Relaxed structures: CdSe/Zn0.75Cd0.25Te on ZnTe(001)

Each layer is strained to the substrate's lattice, and an alloy is one quasirandom cell.

Bulk Zn0.75Cd0.25Te, strained in its (001) plane (4 Cd, 16 Te and 12 Zn atoms), relaxed in r2SCAN+rVV10:
32
Lattice="8.6083 0 0 0 8.6083 0 0 0 12.6523" pbc="T T T"
Zn 0.023 4.331 0.821
Cd 4.298 4.331 0.816
Zn 0.017 8.585 0.821
Zn 4.284 8.581 0.816
Te 6.469 0 2.341
Te 6.571 4.306 2.436
Te 2.138 8.593 2.371
Te 2.051 4.31 2.461
Zn 2.091 2.127 3.929
Zn 6.519 2.131 3.922
Zn 2.097 6.474 3.925
Zn 6.522 6.48 3.915
Te 4.304 2.151 5.341
Te 4.303 6.458 5.32
Te 0.016 6.469 5.532
Te 0.002 2.14 5.561
Zn 0.026 4.324 7.089
Cd 4.274 4.318 7.095
Zn 0.025 8.591 7.088
Cd 4.27 8.597 7.096
Te 6.551 4.402 8.692
Te 6.558 8.509 8.673
Te 2.04 0.003 8.775
Te 2.053 4.303 8.792
Zn 2.089 2.144 10.313
Cd 6.501 2.141 10.309
Zn 2.1 6.467 10.312
Zn 6.512 6.467 10.313
Te 4.308 6.55 11.771
Te 4.201 2.055 11.868
Te 0.001 6.456 11.915
Te 0.089 2.157 12.008

A superlattice of the two layers (29 Cd, 24 Se, 24 Te and 19 Zn atoms), relaxed in r2SCAN:
96
Lattice="8.6083 0 0 0 8.6083 0 0 0 37.4371" pbc="T T T"
Cd 4.306 0.006 0.724
Cd 4.306 4.297 0.715
Cd 8.603 4.297 0.712
Cd 8.602 0.006 0.762
Se 2.161 0.004 2.285
Se 6.444 0.005 2.294
Se 2.15 4.304 2.264
Se 6.454 4.302 2.272
Cd 2.153 2.16 3.828
Cd 6.452 2.16 3.835
Cd 2.153 6.453 3.823
Cd 6.452 6.453 3.828
Se 0 2.156 5.372
Se 4.301 2.157 5.377
Se 0 6.459 5.368
Se 4.301 6.459 5.373
Cd 0 0.002 6.919
Cd 4.302 0.003 6.922
Cd 0 4.308 6.917
Cd 4.302 4.309 6.921
Se 2.151 0.004 8.468
Se 6.456 0.004 8.467
Se 2.151 4.309 8.462
Se 6.455 4.309 8.46
Cd 2.155 2.16 10.011
Cd 6.453 2.16 10.01
Cd 2.155 6.457 10.012
Cd 6.453 6.457 10.011
Se 0 2.172 11.548
Se 0 6.444 11.549
Se 4.304 2.163 11.561
Se 4.304 6.454 11.562
Cd 0.002 0.004 13.063
Cd 4.305 0.005 13.098
Cd 0.002 4.308 13.12
Cd 4.305 4.308 13.121
Se 2.137 0.004 14.619
Se 6.476 0.003 14.616
Se 2.154 4.304 14.674
Se 6.459 4.305 14.672
Cd 2.13 2.13 16.198
Cd 6.486 2.129 16.192
Cd 2.13 6.482 16.188
Cd 6.486 6.482 16.185
Se 4.311 2.024 17.702
Se 4.31 6.578 17.702
Se 0.001 2.151 17.784
Se 0.003 6.458 17.783
Zn 0.007 4.309 19.073
Cd 4.318 4.301 19.087
Zn 0.005 8.605 19.085
Zn 4.312 8.601 19.115
Te 2.136 0.006 20.62
Te 6.484 0.003 20.636
Te 2.048 4.286 20.697
Te 6.578 4.3 20.715
Zn 2.092 2.127 22.199
Zn 6.521 2.132 22.205
Zn 2.096 6.467 22.151
Zn 6.522 6.475 22.19
Te 4.302 2.149 23.614
Te 4.291 6.456 23.576
Te 0.008 2.142 23.832
Te 0.029 6.465 23.787
Zn 0.027 8.586 25.346
Zn 0.028 4.326 25.351
Cd 4.269 4.32 25.364
Cd 4.264 8.59 25.367
Te 6.562 8.507 26.935
Te 2.033 0.001 27.043
Te 6.555 4.399 26.956
Te 2.048 4.301 27.061
Zn 2.082 2.142 28.584
Cd 6.507 2.138 28.581
Zn 2.095 6.464 28.579
Zn 6.517 6.464 28.577
Te 4.307 6.55 30.025
Te 4.199 2.052 30.13
Te 0.001 6.452 30.198
Te 0.09 2.155 30.301
Cd 4.294 4.334 31.723
Zn 4.28 8.575 31.728
Zn 0.024 4.332 31.776
Zn 0.019 8.579 31.77
Te 2.162 8.573 33.311
Te 6.442 8.601 33.267
Te 2.076 4.315 33.407
Te 6.542 4.308 33.369
Zn 6.462 2.124 34.846
Zn 2.145 2.115 34.858
Zn 2.145 6.469 34.903
Zn 6.463 6.482 34.857
Te 4.307 2.146 36.357
Te 8.604 2.125 36.378
Te 4.316 6.46 36.379
Te 8.596 6.481 36.401
